Relaxed structures from a DFT study of these cases:
- a 2-atom Ni cluster on hydroxylated α-Al2O3(0001), with 15.3 bridging OH per nm²
- a single Ni adatom on hydroxylated α-Al2O3(0001), with 15.3 bridging OH per nm²
- a 3-atom Ni cluster on hydroxylated α-Al2O3(0001), with 15.3 bridging OH per nm²
- a 4-atom Ni cluster on hydroxylated α-Al2O3(0001), with 15.3 bridging OH per nm²
- a 5-atom Ni cluster on hydroxylated α-Al2O3(0001), with 15.3 bridging OH per nm²
- a 6-atom Ni cluster on hydroxylated α-Al2O3(0001), with 15.3 bridging OH per nm²

They can include metastable forms and reference structures, such as a clean host or a free molecule. Learned potentials proposed many of the starting structures, and made any amorphous part.

A slab (Al49H21Ni3O84, net moment 2 μB), relaxed in r2SCAN+rVV10 with the first 35 atoms held:
157
Lattice="12.5758 0 0 -6.2879 10.891 0 0 0 26" pbc="T T F"
Al 0.001 0 2
Al 8.085 1.556 2
Al 3.594 3.112 2
Al -0.897 4.668 2
Al 7.187 6.224 2
Al 2.696 7.78 2
Al -1.796 9.336 2
O 11.002 0.59 2.137
O 1.299 1.069 2.137
O 3.871 1.453 2.137
O 6.511 2.146 2.137
O 9.383 2.625 2.137
O -0.621 3.009 2.137
O 2.019 3.702 2.137
O 4.892 4.181 2.137
O 7.464 4.565 2.137
O -2.472 5.258 2.137
O 0.401 5.737 2.137
O 2.972 6.121 2.137
O 5.612 6.814 2.137
O -4.091 7.293 2.137
O -1.519 7.677 2.137
O 1.121 8.369 2.137
O 3.994 8.848 2.137
O 6.565 9.233 2.137
O -3.37 9.925 2.137
O -0.498 10.404 2.137
O 2.074 10.788 2.137
Al 5.39 1.038 3.002
Al 0.899 2.594 3.002
Al 8.984 4.149 3.002
Al 4.492 5.705 3.002
Al 0.001 7.261 3.002
Al -4.49 8.817 3.002
Al 3.594 10.373 3.002
Al 2.695 0.518 3.28
Al 10.779 2.074 3.28
Al 6.29 3.631 3.28
Al 1.797 5.189 3.28
Al -2.694 6.742 3.278
Al 5.39 8.299 3.28
Al 0.9 9.854 3.279
O 4.274 0.068 4.283
O 6.788 0.56 4.278
O 9.599 0.932 4.279
O -0.213 1.621 4.281
O 2.299 2.119 4.284
O 5.106 2.488 4.281
O 7.868 3.177 4.28
O 10.381 3.67 4.276
O 0.619 4.043 4.284
O 3.375 4.733 4.283
O 5.889 5.227 4.278
O 8.698 5.599 4.277
O -1.115 6.289 4.276
O 1.4 6.783 4.277
O 4.207 7.155 4.28
O 6.97 7.845 4.28
O -3.093 8.338 4.275
O -0.283 8.712 4.276
O 2.48 9.402 4.28
O 4.992 9.893 4.278
O -4.775 10.27 4.28
Al 3.598 3.114 5.147
Al -1.794 9.331 5.148
Al 8.087 1.554 5.153
Al -0.902 4.667 5.151
Al 7.189 6.221 5.154
Al 2.696 7.781 5.156
Al 6.286 10.889 5.152
Al 5.393 1.035 5.611
Al 0.895 2.6 5.612
Al 8.978 4.15 5.612
Al 4.494 5.712 5.608
Al -0.002 7.264 5.608
Al -4.497 8.811 5.608
Al 3.591 10.371 5.615
O 0.207 5.629 6.45
O 8.358 0.122 6.462
O 11.19 0.478 6.465
O 1.122 0.975 6.474
O 3.863 1.676 6.473
O 6.691 2.035 6.468
O 9.194 2.518 6.462
O -0.626 3.228 6.461
O 2.21 3.589 6.499
O 4.707 4.076 6.466
O 7.46 4.79 6.461
O -2.289 5.142 6.462
O 2.971 6.339 6.464
O 5.798 6.706 6.465
O 8.302 7.185 6.463
O -1.523 7.898 6.457
O 1.309 8.258 6.461
O 3.809 8.741 6.469
O 6.568 9.462 6.464
O -3.185 9.804 6.459
O -0.684 10.294 6.461
Al 2.699 0.489 7.354
Al 10.766 2.07 7.389
Al 6.303 3.633 7.402
Al 1.775 5.207 7.373
Al -2.691 6.736 7.392
Al 5.395 8.302 7.399
Al 0.903 9.85 7.391
Al 12.561 0.023 7.726
Al 8.059 1.575 7.727
Al 3.599 3.132 7.71
Al -0.924 4.683 7.723
Al 7.171 6.249 7.726
Al 2.673 7.799 7.737
Al -1.811 9.338 7.72
O 6.922 0.445 8.597
H 4.884 0.557 8.61
O 9.598 1.097 8.568
O -0.427 1.548 8.617
H 0.255 2.238 8.589
O 5.122 2.67 8.574
O 7.667 3.1 8.623
O -2.042 3.552 8.609
O 0.636 4.215 8.552
O 3.251 4.706 8.625
O 6.031 5.123 8.593
H 4.007 5.327 8.553
O 8.709 5.766 8.563
O -1.32 6.207 8.615
O 1.533 6.664 8.58
H -0.56 6.814 8.648
O 4.22 7.325 8.566
O 6.768 7.769 8.624
O -2.947 8.224 8.602
O -0.273 8.876 8.562
O 2.268 9.323 8.626
O 5.148 9.788 8.609
O -4.751 10.462 8.568
O -2.198 10.882 8.604
O 2.54 1.981 8.722
H 8.421 3.713 8.656
H 7.524 8.379 8.66
H 3.018 9.942 8.661
H 3.176 1.526 9.309
H 7.266 0.183 9.454
H 9.769 1.346 9.477
H 5.222 2.924 9.495
H -1.677 3.306 9.465
H 0.805 4.455 9.489
H 6.334 4.871 9.469
H 8.885 5.979 9.479
H 1.771 6.377 9.482
H 4.373 7.521 9.491
H -2.588 7.954 9.45
H -0.094 9.079 9.479
H 5.504 9.516 9.458
H -4.59 10.721 9.479
Ni 1.679 2.641 10.428
Ni 2.828 4.543 10.534
Ni 1.826 3.652 12.337

A slab (Al49H21Ni3O84, net moment 4 μB), relaxed in r2SCAN+rVV10 with the first 35 atoms held:
157
Lattice="12.5758 0 0 -6.2879 10.891 0 0 0 26" pbc="T T F"
Al 0.001 0 2
Al 8.085 1.556 2
Al 3.594 3.112 2
Al -0.897 4.668 2
Al 7.187 6.224 2
Al 2.696 7.78 2
Al -1.796 9.336 2
O 11.002 0.59 2.137
O 1.299 1.069 2.137
O 3.871 1.453 2.137
O 6.511 2.146 2.137
O 9.383 2.625 2.137
O -0.621 3.009 2.137
O 2.019 3.702 2.137
O 4.892 4.181 2.137
O 7.464 4.565 2.137
O -2.472 5.258 2.137
O 0.401 5.737 2.137
O 2.972 6.121 2.137
O 5.612 6.814 2.137
O -4.091 7.293 2.137
O -1.519 7.677 2.137
O 1.121 8.369 2.137
O 3.994 8.848 2.137
O 6.565 9.233 2.137
O -3.37 9.925 2.137
O -0.498 10.404 2.137
O 2.074 10.788 2.137
Al 5.39 1.038 3.002
Al 0.899 2.594 3.002
Al 8.984 4.149 3.002
Al 4.492 5.705 3.002
Al 0.001 7.261 3.002
Al -4.49 8.817 3.002
Al 3.594 10.373 3.002
Al 2.695 0.519 3.281
Al 10.78 2.073 3.281
Al 6.29 3.63 3.281
Al 1.798 5.187 3.278
Al -2.695 6.744 3.278
Al 5.39 8.299 3.281
Al 0.9 9.855 3.281
O 4.276 0.067 4.281
O 6.788 0.559 4.279
O 9.599 0.933 4.279
O -0.214 1.621 4.279
O 2.298 2.116 4.28
O 5.108 2.49 4.28
O 7.87 3.178 4.283
O 10.38 3.673 4.277
O 0.618 4.043 4.277
O 3.38 4.732 4.28
O 5.89 5.225 4.28
O 8.7 5.6 4.282
O -1.118 6.29 4.274
O 1.399 6.782 4.276
O 4.207 7.154 4.28
O 6.97 7.845 4.28
O -3.093 8.338 4.279
O -0.287 8.711 4.279
O 2.481 9.401 4.278
O 4.992 9.893 4.279
O -4.775 10.268 4.279
Al 3.597 3.11 5.147
Al -0.897 4.667 5.134
Al 8.088 1.554 5.156
Al 7.186 6.223 5.152
Al 2.695 7.78 5.154
Al -1.799 9.336 5.153
Al -6.288 10.89 5.155
Al 5.392 1.035 5.614
Al 0.9 2.59 5.613
Al 8.981 4.149 5.615
Al 4.491 5.707 5.61
Al -0.002 7.268 5.601
Al -4.497 8.822 5.612
Al 3.592 10.37 5.615
O -0.633 3.225 6.444
O 0.2 5.628 6.442
O 8.362 0.121 6.464
O 11.187 0.476 6.467
O 1.117 0.963 6.467
O 3.868 1.674 6.462
O 6.697 2.035 6.468
O 9.2 2.521 6.469
O 2.215 3.598 6.47
O 4.705 4.078 6.48
O 7.465 4.79 6.469
O -2.288 5.154 6.479
O 2.968 6.331 6.466
O 5.798 6.7 6.467
O 8.296 7.189 6.463
O -1.523 7.888 6.469
O 1.309 8.261 6.45
O 3.808 8.734 6.466
O 6.562 9.455 6.466
O -3.185 9.811 6.469
O -0.683 10.292 6.465
Al 2.696 0.512 7.402
Al 10.779 2.066 7.399
Al 6.299 3.627 7.399
Al 1.773 5.193 7.369
Al -2.713 6.749 7.378
Al 5.39 8.295 7.4
Al 0.906 9.85 7.392
Al 12.554 0.018 7.729
Al 8.064 1.572 7.73
Al 3.585 3.109 7.71
Al -0.903 4.652 7.686
Al 7.165 6.242 7.723
Al 2.674 7.793 7.73
Al -1.811 9.358 7.727
O 0.639 4.201 8.52
O 1.517 6.667 8.542
H -0.497 6.856 8.533
O 6.932 0.44 8.602
O 9.605 1.107 8.575
O -0.425 1.541 8.62
O 2.446 2.013 8.602
O 5.12 2.653 8.566
O 7.663 3.095 8.631
O -2.034 3.572 8.612
O 6.039 5.114 8.609
H 3.968 5.306 8.59
O 8.718 5.784 8.583
O -1.242 6.221 8.635
O 4.215 7.307 8.56
O 6.766 7.762 8.626
O -2.935 8.218 8.601
O -0.27 8.866 8.554
O 2.27 9.314 8.624
O 5.133 9.777 8.603
O -4.769 10.438 8.576
O -2.221 10.872 8.627
H 4.82 0.594 8.663
H 0.32 2.164 8.663
H 8.419 3.704 8.673
O 3.224 4.667 8.661
H 7.508 8.388 8.653
H 3.025 9.925 8.663
H 7.282 0.16 9.451
H 9.776 1.348 9.485
H 2.757 1.78 9.48
H 5.303 2.836 9.488
H -1.665 3.33 9.469
H 0.742 4.409 9.474
H 6.388 4.848 9.463
H 8.808 6.073 9.494
H 1.613 6.457 9.491
H 4.353 7.479 9.492
H -2.624 8.011 9.487
H -0.078 9.002 9.482
H 5.475 9.507 9.458
H -4.609 10.684 9.487
Ni 2.723 4.775 10.566
Ni -1.11 5.836 10.577
Ni 0.79 5.293 11.595

A slab (Al49H21Ni3O84, net moment 4 μB), relaxed in r2SCAN+rVV10 with the first 35 atoms held:
157
Lattice="12.5758 0 0 -6.2879 10.891 0 0 0 26" pbc="T T F"
Al 0.001 0 2
Al 8.085 1.556 2
Al 3.594 3.112 2
Al -0.897 4.668 2
Al 7.187 6.224 2
Al 2.696 7.78 2
Al -1.796 9.336 2
O 11.002 0.59 2.137
O 1.299 1.069 2.137
O 3.871 1.453 2.137
O 6.511 2.146 2.137
O 9.383 2.625 2.137
O -0.621 3.009 2.137
O 2.019 3.702 2.137
O 4.892 4.181 2.137
O 7.464 4.565 2.137
O -2.472 5.258 2.137
O 0.401 5.737 2.137
O 2.972 6.121 2.137
O 5.612 6.814 2.137
O -4.091 7.293 2.137
O -1.519 7.677 2.137
O 1.121 8.369 2.137
O 3.994 8.848 2.137
O 6.565 9.233 2.137
O -3.37 9.925 2.137
O -0.498 10.404 2.137
O 2.074 10.788 2.137
Al 5.39 1.038 3.002
Al 0.899 2.594 3.002
Al 8.984 4.149 3.002
Al 4.492 5.705 3.002
Al 0.001 7.261 3.002
Al -4.49 8.817 3.002
Al 3.594 10.373 3.002
Al 2.697 0.518 3.28
Al 10.78 2.075 3.28
Al 6.289 3.632 3.281
Al 1.798 5.187 3.28
Al -2.694 6.742 3.28
Al 5.391 8.298 3.283
Al 0.898 9.854 3.282
O 4.277 0.066 4.279
O 6.789 0.56 4.28
O 9.599 0.932 4.283
O -0.213 1.617 4.278
O 2.3 2.115 4.278
O 5.106 2.491 4.28
O 7.868 3.178 4.279
O 10.382 3.669 4.272
O 0.617 4.042 4.278
O 3.377 4.738 4.281
O 5.888 5.228 4.279
O 8.699 5.6 4.277
O -1.113 6.287 4.274
O 1.401 6.783 4.282
O 4.203 7.157 4.285
O 6.971 7.843 4.281
O -3.09 8.336 4.277
O -0.284 8.711 4.281
O 2.478 9.404 4.286
O 4.992 9.895 4.281
O -4.772 10.265 4.276
Al 3.596 3.116 5.148
Al -0.899 4.664 5.143
Al -6.28 10.887 5.143
Al 8.083 1.558 5.153
Al 7.187 6.222 5.158
Al 2.693 7.783 5.158
Al -1.797 9.336 5.156
Al 5.391 1.038 5.613
Al 0.909 2.588 5.607
Al 8.976 4.153 5.606
Al 4.489 5.712 5.615
Al -0.003 7.262 5.607
Al -4.487 8.808 5.613
Al 3.591 10.375 5.616
O 8.361 0.134 6.474
O 11.192 0.477 6.482
O 1.121 0.952 6.463
O 3.872 1.663 6.464
O 6.694 2.043 6.471
O 9.201 2.52 6.455
O -0.625 3.21 6.45
O 2.221 3.596 6.458
O 4.699 4.082 6.473
O 7.461 4.796 6.456
O -2.285 5.13 6.459
O 0.206 5.626 6.452
O 2.966 6.343 6.489
O 5.794 6.707 6.47
O 8.303 7.181 6.469
O -1.519 7.879 6.465
O 1.302 8.261 6.475
O 3.81 8.743 6.469
O 6.564 9.449 6.459
O -3.181 9.795 6.466
O -0.687 10.298 6.465
Al 2.72 0.492 7.409
Al 10.766 2.07 7.375
Al 6.298 3.659 7.401
Al 1.775 5.187 7.362
Al -2.688 6.716 7.396
Al 5.391 8.293 7.401
Al 0.892 9.883 7.392
Al 8.08 1.598 7.725
Al 3.613 3.089 7.711
Al -0.926 4.645 7.714
Al 7.174 6.253 7.738
Al 2.676 7.822 7.734
Al -1.803 9.298 7.731
Al 6.295 10.876 7.701
H 0.428 2.176 8.461
O 0.642 4.229 8.511
O 6.884 0.527 8.608
O 9.617 1.109 8.587
O -0.329 1.565 8.607
O 2.45 2.002 8.558
O 5.137 2.792 8.628
O 7.684 3.123 8.603
O -2.033 3.521 8.599
H 8.424 3.752 8.643
O 3.207 4.662 8.649
O 6.016 5.149 8.584
H 3.988 5.259 8.617
O 8.712 5.747 8.562
O -1.331 6.15 8.632
O 1.488 6.715 8.608
O 4.202 7.337 8.584
O 6.765 7.776 8.626
O -2.93 8.181 8.607
O -0.253 9.014 8.623
O 2.269 9.357 8.608
O 5.154 9.797 8.618
O -4.755 10.427 8.572
O -2.235 10.812 8.627
H 4.883 0.401 8.715
H -0.493 6.628 8.663
H 7.512 8.397 8.66
H 3.021 9.97 8.665
H 5.547 1.98 8.934
H 0.17 8.213 8.939
H 6.256 4.795 9.443
H 7.152 0.149 9.451
H 9.714 1.434 9.487
H 2.537 1.904 9.515
H -1.701 3.311 9.488
H 0.806 4.217 9.479
H 8.89 5.948 9.481
H 1.729 6.415 9.497
H 4.363 7.562 9.501
H -2.587 7.953 9.474
H 5.521 9.515 9.461
H -4.596 10.664 9.49
Ni -0.247 1.71 10.578
Ni 2.767 4.379 10.566
Ni 1.163 3.183 11.547

A slab (Al49H21Ni3O84, net moment 2 μB), relaxed in r2SCAN+rVV10 with the first 35 atoms held:
157
Lattice="12.5758 0 0 -6.2879 10.891 0 0 0 26" pbc="T T F"
Al 0.001 0 2
Al 8.085 1.556 2
Al 3.594 3.112 2
Al -0.897 4.668 2
Al 7.187 6.224 2
Al 2.696 7.78 2
Al -1.796 9.336 2
O 11.002 0.59 2.137
O 1.299 1.069 2.137
O 3.871 1.453 2.137
O 6.511 2.146 2.137
O 9.383 2.625 2.137
O -0.621 3.009 2.137
O 2.019 3.702 2.137
O 4.892 4.181 2.137
O 7.464 4.565 2.137
O -2.472 5.258 2.137
O 0.401 5.737 2.137
O 2.972 6.121 2.137
O 5.612 6.814 2.137
O -4.091 7.293 2.137
O -1.519 7.677 2.137
O 1.121 8.369 2.137
O 3.994 8.848 2.137
O 6.565 9.233 2.137
O -3.37 9.925 2.137
O -0.498 10.404 2.137
O 2.074 10.788 2.137
Al 5.39 1.038 3.002
Al 0.899 2.594 3.002
Al 8.984 4.149 3.002
Al 4.492 5.705 3.002
Al 0.001 7.261 3.002
Al -4.49 8.817 3.002
Al 3.594 10.373 3.002
Al 2.696 0.518 3.28
Al 10.778 2.075 3.279
Al 6.29 3.631 3.28
Al 1.798 5.189 3.28
Al -2.694 6.743 3.279
Al 5.39 8.298 3.28
Al 0.899 9.854 3.28
O 4.274 0.066 4.282
O 6.788 0.559 4.277
O 9.597 0.931 4.277
O -0.215 1.623 4.28
O 2.296 2.119 4.283
O 5.105 2.488 4.278
O 7.869 3.177 4.277
O 10.385 3.669 4.277
O 0.616 4.043 4.283
O 3.374 4.731 4.285
O 5.889 5.227 4.277
O 8.699 5.6 4.276
O -1.113 6.29 4.278
O 1.4 6.782 4.279
O 4.207 7.155 4.279
O 6.971 7.845 4.279
O -3.093 8.34 4.276
O -0.283 8.711 4.278
O 2.48 9.4 4.281
O 4.992 9.893 4.276
O -4.776 10.271 4.279
Al 12.573 0 5.141
Al 3.598 3.111 5.15
Al -0.897 4.67 5.147
Al 8.084 1.554 5.152
Al 7.188 6.221 5.154
Al 2.697 7.778 5.156
Al -1.794 9.333 5.152
Al 5.39 1.036 5.612
Al 0.898 2.598 5.609
Al 8.978 4.152 5.607
Al 4.493 5.71 5.613
Al -0.001 7.263 5.614
Al -4.493 8.811 5.609
Al 3.588 10.37 5.613
O 8.359 0.121 6.465
O 11.186 0.478 6.462
O 1.112 0.972 6.473
O 3.863 1.68 6.466
O 6.695 2.034 6.464
O 9.191 2.519 6.455
O -0.616 3.222 6.477
O 2.193 3.587 6.503
O 4.709 4.075 6.463
O 7.463 4.79 6.458
O -2.285 5.143 6.455
O 0.216 5.628 6.465
O 2.975 6.345 6.467
O 5.799 6.701 6.468
O 8.301 7.184 6.462
O -1.523 7.9 6.46
O 1.308 8.256 6.469
O 3.811 8.741 6.468
O 6.564 9.453 6.459
O -3.192 9.812 6.465
O -0.686 10.296 6.464
Al 2.696 0.506 7.377
Al 10.746 2.071 7.379
Al 6.307 3.634 7.396
Al 1.806 5.207 7.392
Al -2.693 6.741 7.393
Al 5.392 8.286 7.404
Al 0.899 9.851 7.396
Al 8.057 1.57 7.728
Al 3.61 3.142 7.712
Al -0.937 4.677 7.708
Al 7.173 6.245 7.729
Al 2.681 7.811 7.731
Al -1.819 9.351 7.726
Al 6.271 10.87 7.698
H 0.317 2.146 8.529
O 4.077 0 8.608
O 6.924 0.443 8.603
H 4.854 0.587 8.623
O 9.6 1.105 8.576
O -0.425 1.518 8.609
O 5.136 2.662 8.561
O 7.672 3.098 8.619
O -2.035 3.543 8.6
O 0.615 4.284 8.634
O 3.167 4.641 8.637
O 6.041 5.115 8.603
O 8.715 5.763 8.557
O -1.319 6.205 8.612
O 1.559 6.677 8.613
H -0.582 6.838 8.638
O 4.216 7.322 8.576
O 6.767 7.765 8.624
O -2.954 8.227 8.594
O -0.279 8.875 8.565
O 2.269 9.328 8.627
O 5.14 9.778 8.603
O -4.767 10.481 8.583
O 2.519 2.021 8.68
H 8.435 3.7 8.654
H 3.913 5.263 8.711
H 7.519 8.379 8.674
H 3.012 9.954 8.67
H 3.014 1.584 9.392
H 7.281 0.182 9.455
H 9.762 1.408 9.477
H 5.288 2.874 9.482
H -1.695 3.289 9.482
H 0.526 4.793 9.459
H 6.396 4.846 9.454
H 8.908 5.944 9.476
H 1.92 6.409 9.463
H 4.385 7.571 9.485
H -2.633 7.978 9.463
H -0.104 9.088 9.481
H 5.495 9.552 9.467
H -4.718 10.809 9.49
Ni 1.549 3.103 10.197
Ni -0.222 1.762 10.602
Ni 0.922 2.736 12.251

A slab (Al49H21Ni3O84, net moment 2 μB), relaxed in r2SCAN+rVV10 with the first 35 atoms held:
157
Lattice="12.5758 0 0 -6.2879 10.891 0 0 0 26" pbc="T T F"
Al 0.001 0 2
Al 8.085 1.556 2
Al 3.594 3.112 2
Al -0.897 4.668 2
Al 7.187 6.224 2
Al 2.696 7.78 2
Al -1.796 9.336 2
O 11.002 0.59 2.137
O 1.299 1.069 2.137
O 3.871 1.453 2.137
O 6.511 2.146 2.137
O 9.383 2.625 2.137
O -0.621 3.009 2.137
O 2.019 3.702 2.137
O 4.892 4.181 2.137
O 7.464 4.565 2.137
O -2.472 5.258 2.137
O 0.401 5.737 2.137
O 2.972 6.121 2.137
O 5.612 6.814 2.137
O -4.091 7.293 2.137
O -1.519 7.677 2.137
O 1.121 8.369 2.137
O 3.994 8.848 2.137
O 6.565 9.233 2.137
O -3.37 9.925 2.137
O -0.498 10.404 2.137
O 2.074 10.788 2.137
Al 5.39 1.038 3.002
Al 0.899 2.594 3.002
Al 8.984 4.149 3.002
Al 4.492 5.705 3.002
Al 0.001 7.261 3.002
Al -4.49 8.817 3.002
Al 3.594 10.373 3.002
Al 2.696 0.519 3.282
Al 10.781 2.074 3.281
Al 6.287 3.631 3.28
Al 1.798 5.188 3.281
Al -2.694 6.744 3.281
Al 5.39 8.298 3.28
Al 0.898 9.853 3.281
O 4.276 0.064 4.282
O 6.789 0.558 4.276
O 9.597 0.936 4.28
O -0.217 1.622 4.282
O 2.297 2.115 4.277
O 5.106 2.488 4.278
O 7.87 3.178 4.28
O 10.382 3.673 4.283
O 0.613 4.044 4.279
O 3.377 4.732 4.277
O 5.894 5.226 4.276
O 8.701 5.599 4.283
O -1.118 6.287 4.285
O 1.398 6.783 4.278
O 4.207 7.156 4.276
O 6.972 7.845 4.278
O -3.091 8.338 4.279
O -0.284 8.711 4.28
O 2.479 9.401 4.28
O 4.992 9.896 4.277
O -4.774 10.268 4.278
Al 8.082 1.556 5.143
Al 7.187 6.225 5.149
Al 3.593 3.11 5.153
Al -0.894 4.668 5.15
Al 2.696 7.778 5.156
Al -1.795 9.333 5.158
Al -6.284 10.888 5.153
Al 5.385 1.034 5.615
Al 0.899 2.592 5.613
Al 8.982 4.155 5.609
Al 4.486 5.708 5.607
Al 0.001 7.266 5.615
Al -4.492 8.817 5.615
Al 3.592 10.367 5.61
O 8.363 0.12 6.463
O 11.181 0.476 6.468
O 1.111 0.961 6.466
O 3.869 1.676 6.467
O 6.696 2.034 6.464
O 9.198 2.531 6.476
O -0.626 3.235 6.469
O 2.203 3.59 6.466
O 4.698 4.075 6.455
O 7.465 4.777 6.473
O -2.296 5.139 6.504
O 0.219 5.632 6.465
O 2.973 6.347 6.46
O 5.798 6.699 6.456
O 8.3 7.183 6.466
O -1.516 7.9 6.471
O 1.307 8.258 6.471
O 3.809 8.741 6.465
O 6.562 9.456 6.462
O -3.184 9.81 6.47
O -0.68 10.298 6.471
Al 2.696 0.514 7.397
Al 10.782 2.061 7.374
Al 6.253 3.629 7.378
Al 1.819 5.192 7.396
Al -2.689 6.759 7.398
Al 5.392 8.297 7.394
Al 0.901 9.844 7.407
Al 12.555 0.014 7.728
Al 8.07 1.541 7.702
Al 3.565 3.126 7.73
Al -0.877 4.7 7.714
Al 7.148 6.234 7.713
Al 2.681 7.803 7.732
Al -1.812 9.362 7.736
H 8.387 3.729 8.523
O 6.938 0.448 8.606
O 9.609 1.152 8.586
O -0.408 1.556 8.61
O 2.432 1.999 8.604
H 0.376 2.135 8.618
O 5.108 2.662 8.578
O 7.661 3.083 8.61
O 0.65 4.219 8.562
O 3.183 4.655 8.62
O 6.045 5.1 8.599
O 8.7 5.816 8.614
O -1.325 6.196 8.64
O 1.55 6.672 8.606
O 4.224 7.321 8.559
O 6.764 7.761 8.615
O -2.94 8.229 8.611
H 7.508 8.385 8.645
O -0.274 8.878 8.579
O 2.276 9.324 8.626
O 5.13 9.784 8.596
O -4.769 10.431 8.566
O -2.223 10.882 8.629
H 4.81 0.615 8.672
O -1.952 3.573 8.7
H 3.948 5.255 8.655
H -0.583 6.821 8.717
H 3.029 9.936 8.677
H -1.418 3.11 9.366
H 7.286 0.225 9.474
H 9.66 1.489 9.491
H 2.786 1.74 9.459
H 5.269 2.967 9.478
H 0.805 4.434 9.482
H 6.385 4.846 9.482
H 8.635 6.239 9.493
H 1.908 6.403 9.456
H 4.421 7.494 9.479
H -2.607 7.963 9.473
H -0.105 9.12 9.49
H 5.451 9.533 9.466
H -4.593 10.639 9.483
Ni 9.679 4.619 10.213
Ni 7.85 3.351 10.597
Ni 8.954 4.365 12.249

A slab (Al49H21Ni3O84, net moment 4 μB), relaxed in PBEsol with the first 35 atoms held:
157
Lattice="12.5758 0 0 -6.2879 10.891 0 0 0 26" pbc="T T F"
Al 0.001 0 2
Al 8.085 1.556 2
Al 3.594 3.112 2
Al -0.897 4.668 2
Al 7.187 6.224 2
Al 2.696 7.78 2
Al -1.796 9.336 2
O 11.002 0.59 2.137
O 1.299 1.069 2.137
O 3.871 1.453 2.137
O 6.511 2.146 2.137
O 9.383 2.625 2.137
O -0.621 3.009 2.137
O 2.019 3.702 2.137
O 4.892 4.181 2.137
O 7.464 4.565 2.137
O -2.472 5.258 2.137
O 0.401 5.737 2.137
O 2.972 6.121 2.137
O 5.612 6.814 2.137
O -4.091 7.293 2.137
O -1.519 7.677 2.137
O 1.121 8.369 2.137
O 3.994 8.848 2.137
O 6.565 9.233 2.137
O -3.37 9.925 2.137
O -0.498 10.404 2.137
O 2.074 10.788 2.137
Al 5.39 1.038 3.002
Al 0.899 2.594 3.002
Al 8.984 4.149 3.002
Al 4.492 5.705 3.002
Al 0.001 7.261 3.002
Al -4.49 8.817 3.002
Al 3.594 10.373 3.002
Al 2.695 0.519 3.294
Al 10.78 2.073 3.293
Al 6.29 3.631 3.293
Al 1.798 5.187 3.291
Al -2.695 6.744 3.291
Al 5.39 8.299 3.294
Al 0.9 9.855 3.293
O 4.274 0.068 4.291
O 6.788 0.557 4.288
O 9.601 0.933 4.288
O -0.215 1.622 4.288
O 2.297 2.115 4.29
O 5.11 2.49 4.291
O 7.868 3.179 4.292
O 10.378 3.672 4.286
O 0.622 4.043 4.286
O 3.378 4.733 4.29
O 5.888 5.222 4.291
O 8.702 5.601 4.291
O -1.119 6.291 4.283
O 1.398 6.78 4.285
O 4.209 7.154 4.29
O 6.969 7.846 4.29
O -3.094 8.336 4.289
O -0.285 8.711 4.288
O 2.479 9.403 4.288
O 4.991 9.891 4.288
O -4.773 10.268 4.289
Al -0.897 4.667 5.146
Al 8.089 1.554 5.169
Al 3.597 3.11 5.161
Al 7.186 6.223 5.165
Al 2.695 7.779 5.168
Al -1.798 9.336 5.167
Al -6.288 10.89 5.169
Al 5.391 1.035 5.626
Al 0.9 2.59 5.626
Al 8.98 4.148 5.628
Al 4.489 5.706 5.624
Al -0.003 7.267 5.614
Al -4.497 8.822 5.624
Al 3.592 10.368 5.627
O 8.363 0.122 6.481
O 11.186 0.474 6.487
O 1.117 0.962 6.486
O 3.868 1.675 6.481
O 6.697 2.034 6.488
O 9.199 2.52 6.489
O -0.635 3.224 6.46
O 2.216 3.597 6.494
O 4.704 4.079 6.503
O 7.465 4.792 6.488
O -2.289 5.154 6.5
O 0.198 5.627 6.459
O 2.967 6.33 6.486
O 5.797 6.699 6.488
O 8.295 7.189 6.483
O -1.522 7.888 6.488
O 1.31 8.259 6.47
O 3.807 8.733 6.486
O 6.563 9.457 6.484
O -3.184 9.809 6.49
O -0.683 10.291 6.483
Al 2.697 0.512 7.422
Al 10.778 2.064 7.421
Al 6.3 3.628 7.419
Al 1.769 5.193 7.394
Al -2.713 6.75 7.4
Al 5.39 8.295 7.419
Al 0.907 9.849 7.41
Al 3.585 3.11 7.74
Al -0.905 4.65 7.714
Al 12.552 0.019 7.757
Al 8.062 1.572 7.758
Al 7.164 6.244 7.753
Al 2.671 7.793 7.759
Al -1.812 9.358 7.756
O 0.64 4.179 8.545
H -0.466 6.874 8.549
O 6.926 0.435 8.637
O 9.606 1.089 8.604
O 2.443 2.008 8.64
O 5.125 2.636 8.595
O -2.047 3.567 8.641
O 6.036 5.109 8.646
H 3.983 5.335 8.639
O 8.723 5.77 8.612
O 1.5 6.667 8.57
O 4.218 7.286 8.587
O -2.937 8.211 8.64
O -0.264 8.85 8.577
O 5.126 9.771 8.638
O -4.766 10.421 8.603
H 4.839 0.611 8.681
O -0.423 1.549 8.652
H 0.332 2.186 8.679
O 7.667 3.104 8.663
H 8.438 3.72 8.689
O 3.232 4.677 8.707
O -1.229 6.232 8.667
O 6.768 7.771 8.66
H 7.523 8.407 8.673
O 2.275 9.323 8.656
H 3.044 9.942 8.681
O -2.217 10.881 8.659
H 7.331 0.119 9.461
H 9.782 1.371 9.512
H 2.815 1.736 9.495
H 5.307 2.863 9.518
H -1.638 3.322 9.492
H 0.738 4.419 9.514
H 6.442 4.806 9.475
H 8.822 6.09 9.523
H 1.604 6.423 9.53
H 4.355 7.492 9.524
H -2.562 7.965 9.505
H -0.07 9.014 9.511
H 5.523 9.466 9.47
H -4.603 10.7 9.515
Ni 2.626 4.78 10.555
Ni -0.981 5.825 10.559
Ni 0.815 5.268 11.644
